Relaxed point defects in YGa2 (P6/mmm)

Each is one defect in a periodic cell, named by the atoms that it adds and removes. Nearby atoms may have rearranged, and its site needn't be the most stable one. Unless it was free, the lattice is the bulk crystal's, which may come from another functional.

Sn in place of one Y atom (Ga32SnY15), relaxed in r2SCAN:
48
Lattice="-6.2637 3.6163 -8.2704 2.0879 -10.849 0 4.1758 -21.698 16.5408" pbc="T T T"
Ga -4.175 -2.412 -6.24
Ga -4.177 -4.809 -6.102
Y -2.088 -3.616 -4.135
Y -4.179 -0.005 -4.135
Ga -2.099 -1.211 -2.169
Ga -0.01 -9.638 -2.124
Ga -2.087 -8.439 -2.057
Ga -2.088 -6.027 -2.07
Ga -4.176 -4.822 -2.07
Ga -2.087 -13.26 -2.03
Y -2.119 -10.847 0
Y -0.017 -7.207 0
Y -2.101 -3.64 0
Sn 0 0 0
Ga -2.087 -13.26 2.03
Ga -0.001 -4.821 2.03
Ga -0.001 -16.876 2.07
Ga -2.088 -15.671 2.07
Ga -0.01 -9.638 2.124
Ga -2.087 -8.439 2.057
Ga 2.089 -13.272 2.169
Ga -0.011 -12.06 2.169
Y 0 -14.465 4.135
Y -2.091 -10.854 4.135
Y 2.088 -10.849 4.145
Y 0.003 -7.228 4.135
Ga 0.01 -19.293 6.146
Ga 0.011 -16.871 6.102
Ga -2.089 -15.658 6.102
Ga 0.001 -24.11 6.24
Ga 2.087 -20.492 6.213
Ga 2.087 -15.671 6.24
Ga 2.088 -13.259 6.201
Ga 0.001 -12.054 6.201
Y 0.017 -21.724 8.27
Y 2.119 -18.084 8.27
Y 0.014 -14.442 8.27
Y 2.088 -10.849 8.27
Ga 4.176 -24.108 10.34
Ga 2.088 -22.903 10.34
Ga 2.087 -20.492 10.327
Ga 2.087 -15.671 10.3
Ga 2.099 -27.72 10.439
Ga 0.01 -19.293 10.395
Y 4.176 -21.698 12.396
Y 2.091 -18.077 12.406
Ga 4.177 -24.121 14.372
Ga 4.175 -26.519 14.511
